Relaxed structures from a DFT study of an S vacancy near the interface of h-BN on monolayer MoS2

They can include metastable forms and reference structures, such as a clean host or a free molecule. Learned potentials proposed many of the starting structures, and made any amorphous part.

A periodic cell (B126Mo26N126S51, charge +4), relaxed in r2SCAN+rVV10:
329
Lattice="11.4384 0 0 0 19.8119 0 0 0 16.3476" pbc="T T T"
S 5.31 0.117 1.507
S 2.238 0.879 1.508
S 10.595 1.637 1.502
S 7.502 2.413 1.51
S 4.436 3.194 1.524
S 1.365 3.934 1.512
S 9.705 4.697 1.513
S 0.47 6.978 1.526
S 11.013 10 1.542
S 1.806 12.263 1.538
S 10.149 13.038 1.525
S 7.073 13.802 1.519
S 3.994 14.56 1.519
S 0.915 15.331 1.514
S 9.275 16.099 1.507
S 6.194 16.866 1.505
S 3.115 17.63 1.507
S 0.037 18.39 1.504
S 8.392 19.157 1.502
S 6.601 5.528 1.55
S 3.605 6.266 1.553
S 8.752 7.752 1.554
S 2.74 9.228 1.563
S 7.897 10.708 1.558
S 4.891 11.443 1.558
Mo 0.474 0.363 3.053
Mo 8.832 1.131 3.052
Mo 5.748 1.899 3.063
Mo 2.676 2.661 3.064
Mo 11.029 3.422 3.054
Mo 7.942 4.19 3.062
Mo 4.875 4.974 3.099
Mo 1.798 5.706 3.069
Mo 10.14 6.468 3.067
Mo 7.035 7.254 3.131
Mo 4.032 7.992 3.137
Mo 0.914 8.74 3.082
Mo 9.239 9.489 3.106
Mo 6.18 10.215 3.137
Mo 3.135 10.995 3.11
Mo 0.031 11.776 3.084
Mo 8.384 12.533 3.072
Mo 5.314 13.291 3.068
Mo 2.234 14.061 3.072
Mo 10.588 14.829 3.065
Mo 7.512 15.592 3.057
Mo 4.437 16.355 3.056
Mo 1.354 17.12 3.058
Mo 9.711 17.885 3.054
Mo 6.631 18.651 3.053
Mo 3.552 19.413 3.057
S 5.312 0.11 4.607
S 2.232 0.872 4.607
S 10.594 1.636 4.603
S 7.514 2.404 4.607
S 4.43 3.165 4.622
S 1.351 3.925 4.612
S 9.711 4.682 4.611
S 0.464 6.96 4.621
S 11.024 10 4.636
S 1.795 12.288 4.634
S 10.142 13.055 4.622
S 7.074 13.82 4.614
S 4.002 14.578 4.613
S 0.912 15.344 4.614
S 9.27 16.109 4.609
S 6.196 16.871 4.606
S 3.117 17.631 4.606
S 0.034 18.395 4.604
S 8.392 19.16 4.602
S 6.647 5.461 4.658
S 3.539 6.226 4.661
S 8.812 7.706 4.662
S 5.75 8.483 4.698
S 2.674 9.219 4.669
S 7.928 10.775 4.664
S 4.899 11.526 4.665
B 4.72 0.086 7.948
B 2.268 0.558 7.934
N 3.631 1.03 7.94
N 2.813 3.388 7.943
B 3.085 4.803 7.949
N 1.995 5.747 7.94
N 8.532 13.293 7.946
B 8.804 14.709 7.926
B 6.352 15.181 7.944
N 10.167 15.18 7.932
N 7.714 15.652 7.908
N 5.263 16.124 7.946
B 10.439 16.596 7.925
N 0.362 17.067 7.935
B 7.987 17.068 7.913
B 5.536 17.54 7.931
N 9.35 17.54 7.915
B 3.085 18.011 7.934
N 6.898 18.012 7.926
B 0.634 18.483 7.933
N 4.447 18.483 7.93
N 1.996 18.955 7.924
N 10.983 19.427 7.95
N 8.533 0.087 7.987
N 6.082 0.558 7.981
B 11.255 1.03 7.974
N 1.178 1.502 7.952
B 8.805 1.502 8.023
B 6.354 1.973 8.013
N 10.166 1.973 8.019
B 3.903 2.445 7.959
N 7.715 2.444 8.048
B 1.451 2.917 7.956
N 5.265 2.916 7.997
B 10.438 3.388 8.016
N 0.361 3.86 7.977
B 7.987 3.859 8.048
B 5.537 4.331 8.004
N 9.349 4.331 8.04
N 6.898 4.802 8.036
B 0.633 5.275 7.963
N 4.448 5.274 7.968
B 9.621 5.746 8.011
B 7.17 6.217 8.017
N 10.982 6.218 7.976
B 4.72 6.69 7.979
N 8.531 6.689 8.01
B 2.268 7.162 7.96
N 6.081 7.161 7.998
N 3.63 7.634 7.972
B 11.255 7.633 7.973
N 1.179 8.106 7.972
B 8.804 8.105 7.989
B 6.353 8.577 7.999
N 10.166 8.577 7.977
B 3.902 9.05 8.011
N 7.715 9.048 7.987
B 1.452 9.521 8.011
N 5.263 9.521 8.018
N 2.813 9.993 8.038
B 10.439 9.992 7.989
N 0.362 10.464 8.016
B 7.987 10.464 7.983
B 5.535 10.936 8.026
N 9.349 10.935 7.977
N 6.897 11.408 7.994
B 0.635 11.879 8.033
B 9.622 12.35 7.973
B 7.169 12.822 7.973
N 10.984 12.822 8
B 4.718 13.294 8.028
B 2.268 13.766 8.042
N 6.08 13.766 7.981
N 3.629 14.237 8.032
B 11.256 14.237 7.981
N 1.179 14.708 8.007
B 3.901 15.652 7.981
B 1.451 16.123 7.968
N 2.812 16.595 7.962
B 9.622 18.956 7.95
B 7.171 19.427 7.965
B 3.085 11.408 8.061
N 4.446 11.88 8.056
N 1.996 12.351 8.067
N 2.384 0.429 11.235
B 6.196 0.428 11.237
B 3.745 0.9 11.239
N 11.371 0.901 11.235
B 1.294 1.372 11.239
N 8.92 1.372 11.239
N 6.468 1.844 11.245
B 10.282 1.844 11.241
N 4.018 2.316 11.249
B 7.831 2.315 11.247
N 1.567 2.788 11.248
N 11.371 14.108 11.25
B 1.294 14.58 11.247
N 8.92 14.58 11.248
N 6.469 15.052 11.247
B 10.282 15.052 11.243
N 4.018 15.524 11.243
B 7.831 15.523 11.243
N 1.567 15.995 11.238
B 5.38 15.995 11.241
B 2.928 16.467 11.237
N 10.554 16.467 11.234
B 0.477 16.939 11.233
N 8.103 16.939 11.234
N 5.652 17.41 11.234
B 9.465 17.41 11.232
N 3.201 17.882 11.232
B 7.014 17.882 11.233
N 0.75 18.354 11.23
B 4.562 18.354 11.233
B 2.111 18.826 11.232
N 9.737 18.825 11.23
N 7.286 19.297 11.233
B 11.099 19.297 11.231
N 4.835 19.769 11.235
B 8.648 19.769 11.233
B 5.379 2.787 11.254
B 2.928 3.259 11.255
N 10.554 3.259 11.25
B 0.477 3.731 11.254
N 8.103 3.731 11.259
N 5.652 4.202 11.268
B 9.465 4.203 11.26
N 3.201 4.674 11.268
B 7.013 4.674 11.27
N 0.75 5.146 11.266
B 4.562 5.146 11.275
B 2.111 5.618 11.273
N 9.737 5.618 11.271
N 7.286 6.09 11.283
B 11.099 6.09 11.273
N 4.835 6.561 11.288
B 8.648 6.561 11.281
N 2.384 7.033 11.283
B 6.197 7.033 11.29
B 3.745 7.505 11.289
N 11.371 7.505 11.28
B 1.294 7.976 11.283
N 8.92 7.976 11.288
N 6.469 8.448 11.296
B 10.282 8.448 11.283
N 4.018 8.919 11.294
B 7.83 8.92 11.291
N 1.567 9.391 11.284
B 5.379 9.391 11.294
B 2.928 9.863 11.286
N 10.554 9.863 11.281
B 0.477 10.335 11.278
N 8.103 10.335 11.287
N 5.652 10.806 11.288
B 9.464 10.806 11.278
N 3.201 11.278 11.279
B 7.013 11.278 11.282
N 0.749 11.75 11.27
B 4.562 11.75 11.278
B 2.111 12.221 11.268
N 9.737 12.222 11.267
N 7.286 12.693 11.268
B 11.098 12.693 11.262
N 4.835 13.165 11.265
B 8.647 13.165 11.261
N 2.384 13.637 11.256
B 6.197 13.637 11.261
B 3.745 14.108 11.255
N 7.729 2.443 14.444
B 4.733 0.085 14.521
N 8.546 0.086 14.475
B 2.281 0.556 14.534
N 6.095 0.557 14.49
N 3.644 1.028 14.534
B 11.268 1.029 14.492
N 1.191 1.5 14.52
B 8.818 1.5 14.45
B 6.367 1.971 14.477
N 10.179 1.972 14.456
B 3.916 2.442 14.538
B 1.464 2.915 14.537
N 5.278 2.914 14.513
B 10.451 3.387 14.479
N 0.374 3.858 14.526
B 8.001 3.858 14.475
B 5.55 4.329 14.544
N 9.362 4.33 14.477
N 6.912 4.801 14.525
B 9.634 5.744 14.534
N 2.827 9.991 14.546
N 0.376 10.463 14.534
B 3.099 11.406 14.503
B 0.649 11.877 14.499
N 4.46 11.878 14.514
N 2.01 12.348 14.463
N 10.998 12.82 14.514
B 4.732 13.293 14.499
B 2.282 13.763 14.462
N 6.093 13.764 14.531
N 3.643 14.235 14.468
B 11.27 14.235 14.51
N 1.193 14.706 14.477
B 6.366 15.18 14.542
N 10.181 15.179 14.546
B 3.915 15.65 14.497
B 1.464 16.122 14.502
N 5.276 16.122 14.527
N 2.826 16.593 14.504
B 10.452 16.594 14.541
N 0.376 17.066 14.528
B 5.55 17.538 14.533
N 9.363 17.539 14.546
B 3.098 18.009 14.528
N 6.912 18.011 14.535
B 0.647 18.482 14.527
N 4.46 18.481 14.532
N 2.009 18.953 14.536
B 9.635 18.954 14.508
B 7.184 19.425 14.498
N 10.996 19.426 14.508
N 2.826 3.385 14.565
B 3.098 4.8 14.591
B 0.647 5.272 14.564
N 4.461 5.272 14.597
N 2.009 5.744 14.605
B 7.184 6.216 14.57
N 10.996 6.216 14.565
B 4.733 6.688 14.611
N 8.545 6.687 14.568
B 2.281 7.16 14.603
N 6.095 7.16 14.616
N 3.643 7.632 14.613
B 11.269 7.632 14.582
N 1.193 8.104 14.589
B 8.818 8.103 14.593
B 6.367 8.575 14.617
N 10.18 8.575 14.59
B 3.916 9.048 14.59
N 7.729 9.047 14.613
B 1.465 9.52 14.554
N 5.277 9.519 14.609
B 10.453 9.991 14.57
B 8.001 10.463 14.595
B 5.549 10.935 14.569
N 9.363 10.934 14.58
N 6.911 11.406 14.582
B 9.636 12.349 14.555
B 7.183 12.822 14.56
N 8.546 13.292 14.568
B 8.818 14.708 14.562
N 7.728 15.651 14.569
B 8.001 17.067 14.552

A periodic cell (B126Mo26N126S51), relaxed in r2SCAN+rVV10:
329
Lattice="11.4384 0 0 0 19.8119 0 0 0 16.3476" pbc="T T T"
S 5.758 0.218 1.501
S 2.682 0.983 1.502
S 11.04 1.744 1.497
S 7.954 2.522 1.505
S 4.885 3.3 1.527
S 1.81 4.043 1.509
S 10.152 4.8 1.51
S 0.911 7.076 1.523
S 0.023 10.092 1.547
S 2.257 12.359 1.543
S 10.591 13.13 1.521
S 7.515 13.897 1.512
S 4.445 14.652 1.512
S 1.364 15.427 1.509
S 9.72 16.195 1.501
S 6.638 16.96 1.498
S 3.561 17.725 1.5
S 0.482 18.492 1.497
S 8.839 19.259 1.496
S 7.05 5.636 1.552
S 4.057 6.371 1.555
S 9.195 7.853 1.558
S 3.194 9.326 1.565
S 8.34 10.801 1.559
S 5.339 11.537 1.559
Mo 10.158 17.984 3.05
Mo 0.92 0.465 3.05
Mo 9.277 1.233 3.051
Mo 6.199 1.999 3.062
Mo 3.12 2.762 3.064
Mo 0.042 3.522 3.057
Mo 8.395 4.296 3.07
Mo 5.325 5.072 3.106
Mo 2.244 5.814 3.077
Mo 10.583 6.563 3.079
Mo 7.477 7.361 3.149
Mo 1.366 8.832 3.092
Mo 9.69 9.591 3.116
Mo 3.582 11.097 3.118
Mo 0.477 11.875 3.087
Mo 8.825 12.633 3.078
Mo 5.765 13.388 3.075
Mo 2.686 14.161 3.072
Mo 11.036 14.925 3.062
Mo 7.957 15.69 3.056
Mo 4.881 16.45 3.055
Mo 1.8 17.218 3.053
Mo 7.078 18.748 3.05
Mo 3.999 19.512 3.053
Mo 4.491 8.095 3.152
Mo 6.625 10.304 3.152
S 5.759 0.206 4.608
S 2.676 0.971 4.609
S 11.04 1.735 4.606
S 7.964 2.502 4.614
S 4.877 3.26 4.628
S 1.796 4.025 4.62
S 10.16 4.779 4.621
S 0.911 7.057 4.634
S 0.039 10.101 4.649
S 2.241 12.395 4.643
S 10.589 13.158 4.629
S 7.518 13.921 4.622
S 4.448 14.678 4.62
S 1.359 15.445 4.615
S 9.717 16.208 4.609
S 6.639 16.967 4.607
S 3.56 17.728 4.606
S 0.479 18.494 4.604
S 8.84 19.258 4.603
S 7.096 5.559 4.665
S 3.988 6.324 4.668
S 9.261 7.806 4.671
S 6.197 8.584 4.72
S 3.124 9.32 4.678
S 8.374 10.877 4.672
S 5.345 11.627 4.672
B 2.176 0.484 7.948
B 11.161 0.956 7.946
N 1.086 1.427 7.936
B 1.358 2.842 7.939
N 0.268 3.786 7.93
B 0.54 5.201 7.939
N 1.903 5.673 7.946
N 5.987 13.691 7.938
B 8.712 14.634 7.948
B 6.26 15.106 7.924
B 3.808 15.578 7.944
N 7.622 15.578 7.92
N 5.17 16.05 7.925
N 2.719 16.521 7.938
B 10.345 16.521 7.939
N 0.268 16.993 7.932
B 7.894 16.994 7.938
B 5.443 17.466 7.949
N 9.256 17.466 7.939
B 2.993 17.937 7.94
B 0.541 18.409 7.927
N 1.903 18.881 7.931
N 10.889 19.353 7.938
B 4.627 0.012 7.997
N 8.438 0.013 8.001
N 5.988 0.484 8.034
N 3.538 0.955 7.987
B 8.71 1.427 8.009
B 6.26 1.898 8.045
N 10.071 1.899 7.973
B 3.81 2.37 7.998
N 7.621 2.37 8.044
N 5.17 2.841 8.038
N 2.72 3.313 7.961
B 10.344 3.314 7.96
B 7.893 3.785 8.02
B 5.443 4.256 8.021
N 9.254 4.257 7.982
B 2.992 4.729 7.964
N 6.804 4.728 8.023
N 4.354 5.2 7.991
B 9.527 5.672 7.972
B 7.076 6.143 7.999
N 10.889 6.145 7.954
B 4.625 6.616 7.991
N 8.438 6.616 7.985
B 2.175 7.089 7.981
N 5.987 7.087 7.994
N 3.536 7.56 7.994
B 11.162 7.56 7.991
N 1.086 8.033 8.008
B 8.711 8.031 7.997
B 6.26 8.503 7.995
N 10.073 8.503 8.014
B 3.808 8.976 8.019
N 7.622 8.975 7.998
N 5.17 9.447 8.007
B 10.346 9.918 8.044
B 7.895 10.39 8.003
B 5.442 10.862 8
N 9.257 10.861 8.031
B 2.991 11.334 8.05
N 6.805 11.333 7.983
N 4.352 11.805 8.013
B 9.529 12.276 8.019
B 7.077 12.748 7.962
N 10.89 12.748 8.047
B 4.625 13.22 7.976
N 8.439 13.219 7.969
B 2.174 13.691 8.017
N 3.535 14.163 7.978
B 11.162 14.162 8.004
N 1.085 14.634 7.998
N 10.073 15.105 7.96
B 1.357 16.049 7.953
N 6.805 17.938 7.963
N 4.354 18.409 7.963
B 9.527 18.881 7.957
B 7.077 19.353 8.003
B 1.357 9.447 8.051
N 2.719 9.919 8.055
N 0.269 10.39 8.076
B 0.541 11.805 8.071
N 1.902 12.277 8.067
N 4.625 0.012 11.233
B 8.439 0.012 11.233
N 2.174 0.484 11.233
B 5.987 0.484 11.236
B 3.536 0.956 11.237
N 11.162 0.956 11.234
B 1.085 1.427 11.237
N 8.711 1.427 11.238
N 6.26 1.899 11.243
B 10.073 1.899 11.24
N 3.808 2.371 11.246
B 7.622 2.371 11.246
N 1.357 2.843 11.246
N 10.345 3.314 11.25
B 1.085 14.636 11.248
N 8.711 14.635 11.248
N 6.26 15.107 11.246
B 10.073 15.107 11.244
N 3.809 15.579 11.243
B 7.622 15.579 11.242
N 1.358 16.051 11.238
B 5.17 16.051 11.24
B 2.719 16.522 11.237
N 10.345 16.522 11.235
B 0.268 16.994 11.233
N 7.894 16.994 11.234
N 5.443 17.466 11.233
B 9.256 17.466 11.232
N 2.992 17.938 11.231
B 6.805 17.937 11.232
N 0.541 18.409 11.229
B 4.353 18.409 11.232
B 1.902 18.881 11.231
N 9.528 18.881 11.23
N 7.077 19.352 11.232
B 10.89 19.352 11.23
B 5.17 2.843 11.251
B 2.719 3.314 11.252
B 0.268 3.786 11.253
N 7.894 3.786 11.258
N 5.443 4.258 11.265
B 9.256 4.258 11.26
N 2.992 4.729 11.265
B 6.805 4.73 11.269
N 0.541 5.201 11.265
B 4.354 5.201 11.272
B 1.902 5.673 11.27
N 9.528 5.673 11.272
N 7.077 6.145 11.282
B 10.89 6.145 11.273
N 4.626 6.616 11.285
B 8.439 6.617 11.282
N 2.175 7.088 11.281
B 5.988 7.088 11.289
B 3.537 7.56 11.287
N 11.162 7.56 11.28
B 1.085 8.031 11.282
N 8.711 8.031 11.289
N 6.26 8.503 11.296
B 10.073 8.503 11.284
N 3.809 8.975 11.291
B 7.622 8.975 11.292
N 1.358 9.446 11.283
B 5.17 9.447 11.292
B 2.719 9.918 11.284
N 10.345 9.918 11.282
B 0.268 10.39 11.278
N 7.894 10.39 11.287
N 5.443 10.862 11.287
B 9.255 10.862 11.28
N 2.992 11.333 11.278
B 6.804 11.334 11.282
N 0.541 11.805 11.27
B 4.353 11.805 11.277
B 1.902 12.277 11.268
N 9.528 12.277 11.268
N 7.077 12.749 11.268
B 10.89 12.749 11.263
N 4.626 13.22 11.264
B 8.439 13.22 11.262
N 2.175 13.692 11.256
B 5.987 13.692 11.26
B 3.536 14.164 11.254
N 11.162 14.164 11.25
N 5.987 0.484 14.433
B 6.259 1.899 14.441
N 7.62 2.371 14.444
B 4.626 0.013 14.468
N 8.438 0.013 14.458
B 2.175 0.484 14.516
N 3.537 0.955 14.482
B 11.161 0.956 14.518
N 1.085 1.427 14.533
B 8.709 1.428 14.462
N 10.071 1.899 14.499
B 3.809 2.37 14.493
B 1.358 2.842 14.548
N 5.17 2.842 14.467
N 2.72 3.313 14.539
B 10.343 3.314 14.532
B 7.892 3.785 14.497
B 5.442 4.256 14.518
N 9.254 4.257 14.531
N 6.803 4.728 14.527
N 1.085 8.033 14.546
B 1.357 9.447 14.513
N 2.719 9.919 14.525
B 10.346 9.918 14.523
N 0.268 10.39 14.48
N 9.256 10.861 14.536
B 2.99 11.334 14.513
B 0.54 11.805 14.466
N 1.901 12.276 14.469
B 9.529 12.276 14.514
N 10.889 12.747 14.47
N 8.439 13.219 14.546
B 2.173 13.691 14.49
N 3.535 14.163 14.525
B 11.161 14.162 14.489
N 1.084 14.634 14.488
B 8.711 14.635 14.542
N 10.072 15.106 14.519
B 3.808 15.579 14.537
B 1.357 16.049 14.518
N 2.719 16.522 14.53
B 10.344 16.522 14.526
N 0.268 16.993 14.53
B 7.893 16.995 14.528
B 5.443 17.467 14.517
N 9.255 17.466 14.522
B 2.992 17.937 14.521
N 6.804 17.939 14.499
B 0.54 18.409 14.53
N 4.354 18.41 14.498
N 1.902 18.881 14.527
B 9.527 18.882 14.5
B 7.076 19.354 14.458
N 10.889 19.353 14.518
N 0.267 3.785 14.567
B 2.992 4.728 14.564
B 0.54 5.201 14.58
N 4.353 5.2 14.562
N 1.902 5.673 14.586
B 9.527 5.672 14.568
B 7.076 6.143 14.58
N 10.889 6.145 14.581
B 4.625 6.615 14.592
N 8.438 6.615 14.588
B 2.174 7.089 14.574
N 5.987 7.087 14.613
N 3.536 7.56 14.587
B 11.162 7.56 14.562
B 8.711 8.031 14.592
B 6.259 8.503 14.622
N 10.073 8.504 14.559
B 3.808 8.976 14.578
N 7.622 8.975 14.615
N 5.17 9.447 14.613
B 7.895 10.39 14.585
B 5.442 10.862 14.589
N 6.804 11.334 14.591
N 4.352 11.805 14.551
B 7.077 12.749 14.573
B 4.624 13.22 14.551
N 5.987 13.692 14.577
B 6.259 15.108 14.566
N 7.622 15.579 14.56
N 5.17 16.051 14.552

A periodic cell (B126Mo26N126S51), relaxed in r2SCAN+rVV10:
329
Lattice="11.4384 0 0 0 19.8119 0 0 0 16.3476" pbc="T T T"
S 5.42 -0.002 1.499
S 2.346 0.761 1.501
S 10.703 1.521 1.496
S 7.612 2.301 1.504
S 4.546 3.079 1.526
S 1.475 3.824 1.509
S 9.815 4.581 1.509
S 0.575 6.858 1.524
S 11.124 9.872 1.549
S 1.917 12.136 1.544
S 10.252 12.908 1.522
S 7.179 13.675 1.512
S 4.108 14.431 1.511
S 1.024 15.205 1.508
S 9.381 15.975 1.5
S 6.302 16.741 1.497
S 3.225 17.506 1.498
S 0.145 18.271 1.495
S 8.5 19.039 1.494
S 6.711 5.417 1.552
S 3.718 6.152 1.555
S 8.859 7.634 1.558
S 2.855 9.106 1.566
S 8.004 10.58 1.56
S 5.002 11.315 1.56
Mo 0.582 0.244 3.049
Mo 8.938 1.012 3.049
Mo 9.819 17.764 3.048
Mo 6.74 18.528 3.049
Mo 5.86 1.778 3.061
Mo 2.782 2.541 3.063
Mo 11.143 3.301 3.056
Mo 8.056 4.075 3.07
Mo 4.986 4.852 3.106
Mo 1.907 5.594 3.077
Mo 10.246 6.344 3.079
Mo 1.029 8.612 3.094
Mo 9.353 9.371 3.117
Mo 3.243 10.876 3.119
Mo 0.138 11.654 3.089
Mo 8.488 12.411 3.08
Mo 5.428 13.167 3.075
Mo 2.346 13.94 3.072
Mo 10.696 14.705 3.062
Mo 7.62 15.471 3.055
Mo 4.544 16.23 3.053
Mo 1.462 16.998 3.052
Mo 3.662 19.292 3.051
Mo 7.14 7.141 3.151
Mo 4.152 7.875 3.154
Mo 6.288 10.082 3.153
S 2.34 0.749 4.607
S 10.702 1.512 4.604
S 7.623 2.279 4.612
S 4.538 3.038 4.628
S 1.46 3.804 4.619
S 9.823 4.558 4.62
S 0.575 6.838 4.636
S 1.901 12.173 4.643
S 10.25 12.937 4.63
S 7.182 13.701 4.621
S 4.11 14.458 4.62
S 1.02 15.225 4.614
S 9.378 15.989 4.608
S 6.303 16.749 4.606
S 3.224 17.509 4.604
S 0.141 18.274 4.603
S 8.501 19.038 4.601
S 5.421 19.798 4.607
S 6.756 5.338 4.666
S 3.649 6.103 4.67
S 8.926 7.587 4.673
S 5.86 8.364 4.722
S 2.786 9.1 4.679
S 11.14 9.882 4.65
S 8.039 10.655 4.673
S 5.008 11.405 4.672
B 4.728 0.08 7.95
B 2.276 0.552 7.93
N 3.638 1.024 7.945
N 1.186 1.496 7.942
N 2.003 5.74 7.947
B 8.812 14.702 7.937
B 6.36 15.174 7.941
N 7.722 15.645 7.911
N 5.27 16.117 7.944
B 10.446 16.589 7.934
N 0.369 17.06 7.944
B 7.995 17.061 7.911
B 5.543 17.533 7.928
N 9.357 17.533 7.914
B 3.092 18.004 7.936
N 6.906 18.006 7.92
B 0.641 18.476 7.93
N 4.455 18.477 7.93
N 2.003 18.948 7.923
B 9.629 18.949 7.941
N 10.99 19.421 7.939
N 8.54 0.081 7.976
N 6.089 0.552 7.982
B 11.262 1.024 7.96
B 8.812 1.495 8.016
B 6.362 1.966 8.022
N 10.173 1.967 8.006
B 3.911 2.438 7.971
B 1.458 2.91 7.953
N 5.272 2.909 8.017
N 2.821 3.382 7.954
B 10.445 3.382 8.011
N 0.368 3.854 7.974
B 5.544 4.324 8.026
N 9.356 4.325 8.044
B 3.093 4.797 7.963
B 0.64 5.269 7.965
N 4.455 5.268 7.992
B 9.628 5.739 8.018
B 7.177 6.21 8.035
N 10.989 6.212 7.981
B 4.727 6.683 7.994
N 8.539 6.683 8.024
B 2.276 7.156 7.964
N 6.088 7.154 8.015
N 3.638 7.628 7.978
B 11.263 7.627 7.977
N 1.186 8.1 7.973
B 8.811 8.098 7.997
B 6.36 8.57 8.003
N 10.173 8.57 7.985
B 3.909 9.043 8.009
N 7.722 9.042 7.991
B 1.459 9.515 8.013
N 5.271 9.515 8.012
N 2.82 9.987 8.034
B 10.447 9.986 7.997
N 0.37 10.458 8.027
B 7.995 10.457 7.984
B 5.543 10.93 8.016
N 9.357 10.929 7.987
N 6.905 11.401 7.989
B 0.642 11.873 8.047
N 4.454 11.873 8.048
B 9.63 12.344 7.987
B 7.177 12.816 7.971
N 10.991 12.815 8.022
B 4.726 13.288 8.023
N 8.54 13.287 7.957
N 6.087 13.759 7.976
N 3.636 14.231 8.036
B 11.264 14.23 8.002
N 1.186 14.702 8.027
N 10.175 15.173 7.951
B 3.909 15.645 7.984
B 1.458 16.117 7.98
N 2.82 16.589 7.969
B 7.178 19.421 7.959
N 7.723 2.438 8.053
B 7.995 3.852 8.059
N 6.905 4.795 8.059
B 3.092 11.402 8.059
N 2.003 12.345 8.076
B 2.275 13.759 8.053
N 4.729 0.08 11.233
B 8.542 0.08 11.232
N 2.278 0.551 11.233
B 6.091 0.551 11.236
B 3.64 1.023 11.238
N 11.266 1.023 11.234
B 1.189 1.495 11.238
N 8.814 1.495 11.238
N 6.363 1.966 11.245
B 10.176 1.966 11.241
N 3.912 2.438 11.248
B 7.725 2.438 11.247
N 1.461 2.91 11.248
N 11.265 14.231 11.248
B 1.189 14.703 11.246
N 8.814 14.703 11.246
N 6.363 15.174 11.244
B 10.176 15.174 11.241
N 3.912 15.646 11.241
B 7.725 15.646 11.24
N 1.461 16.118 11.236
B 5.274 16.118 11.238
B 2.823 16.59 11.235
N 10.448 16.589 11.232
B 0.372 17.061 11.231
N 7.997 17.061 11.231
N 5.546 17.533 11.231
B 9.359 17.533 11.23
N 3.095 18.005 11.23
B 6.908 18.005 11.231
N 0.644 18.476 11.228
B 4.457 18.476 11.231
B 2.006 18.948 11.229
N 9.632 18.948 11.228
N 7.18 19.42 11.231
B 10.993 19.42 11.229
B 5.274 2.91 11.254
B 2.823 3.381 11.255
N 10.449 3.382 11.251
B 0.372 3.853 11.255
N 7.997 3.853 11.26
N 5.546 4.325 11.269
B 9.359 4.325 11.262
N 3.095 4.797 11.269
B 6.908 4.797 11.272
N 0.644 5.269 11.267
B 4.457 5.268 11.276
B 2.006 5.74 11.274
N 9.632 5.74 11.273
N 7.18 6.212 11.285
B 10.993 6.212 11.274
N 4.729 6.683 11.29
B 8.542 6.684 11.283
N 2.278 7.155 11.284
B 6.091 7.155 11.292
B 3.64 7.627 11.29
N 11.265 7.627 11.281
B 1.189 8.099 11.284
N 8.814 8.099 11.289
N 6.363 8.57 11.298
B 10.176 8.57 11.285
N 3.912 9.042 11.294
B 7.725 9.042 11.292
N 1.461 9.514 11.285
B 5.274 9.514 11.294
B 2.823 9.986 11.286
N 10.448 9.986 11.282
B 0.372 10.457 11.279
N 7.997 10.457 11.286
N 5.546 10.929 11.287
B 9.359 10.929 11.278
N 3.095 11.4 11.279
B 6.908 11.401 11.281
N 0.644 11.872 11.269
B 4.457 11.872 11.277
B 2.006 12.344 11.268
N 9.631 12.344 11.266
N 7.18 12.816 11.267
B 10.993 12.816 11.261
N 4.729 13.288 11.263
B 8.542 13.287 11.259
N 2.278 13.759 11.255
B 6.091 13.759 11.258
B 3.64 14.231 11.253
N 7.726 2.439 14.433
B 4.732 0.08 14.513
N 8.544 0.081 14.479
B 2.28 0.551 14.533
N 6.093 0.552 14.482
N 3.642 1.023 14.524
B 11.266 1.024 14.501
N 1.19 1.495 14.526
B 8.816 1.496 14.452
B 6.366 1.967 14.464
N 10.177 1.967 14.463
B 3.915 2.438 14.523
B 1.462 2.91 14.537
N 5.276 2.909 14.491
B 10.449 3.382 14.483
N 0.372 3.853 14.528
B 7.998 3.853 14.461
B 5.548 4.324 14.52
N 9.359 4.325 14.472
N 6.909 4.796 14.501
B 9.632 5.739 14.527
N 2.825 9.987 14.55
N 0.374 10.458 14.531
B 3.096 11.401 14.507
B 0.647 11.872 14.492
N 4.458 11.873 14.521
N 2.008 12.344 14.461
B 9.634 12.344 14.542
N 10.995 12.815 14.494
B 4.73 13.288 14.503
B 2.279 13.758 14.453
N 6.091 13.759 14.534
N 3.641 14.23 14.463
B 11.268 14.23 14.487
N 1.19 14.701 14.456
B 8.816 14.702 14.548
B 6.364 15.174 14.541
N 10.178 15.173 14.522
B 3.913 15.645 14.49
B 1.462 16.116 14.484
N 5.274 16.117 14.524
N 2.824 16.588 14.492
B 10.45 16.589 14.526
N 0.373 17.06 14.512
B 7.999 17.062 14.548
B 5.548 17.533 14.53
N 9.361 17.533 14.54
B 3.096 18.003 14.52
N 6.91 18.006 14.535
B 0.645 18.476 14.522
N 4.458 18.476 14.526
N 2.007 18.947 14.531
B 9.633 18.949 14.511
B 7.182 19.421 14.497
N 10.994 19.42 14.513
N 2.825 3.381 14.552
B 3.097 4.795 14.576
B 0.644 5.268 14.563
N 4.459 5.267 14.573
N 2.007 5.739 14.598
B 7.181 6.21 14.556
N 10.993 6.211 14.561
B 4.731 6.683 14.601
N 8.543 6.682 14.556
B 2.279 7.155 14.601
N 6.093 7.154 14.608
N 3.641 7.627 14.61
B 11.267 7.627 14.581
N 1.19 8.099 14.59
B 8.816 8.098 14.588
B 6.365 8.57 14.616
N 10.178 8.57 14.585
B 3.913 9.043 14.594
N 7.727 9.042 14.609
B 1.463 9.515 14.556
N 5.275 9.514 14.613
B 10.451 9.986 14.566
B 7.999 10.457 14.596
B 5.547 10.93 14.576
N 9.361 10.929 14.573
N 6.909 11.401 14.586
B 7.181 12.816 14.561
N 8.544 13.287 14.556
N 7.726 15.646 14.561
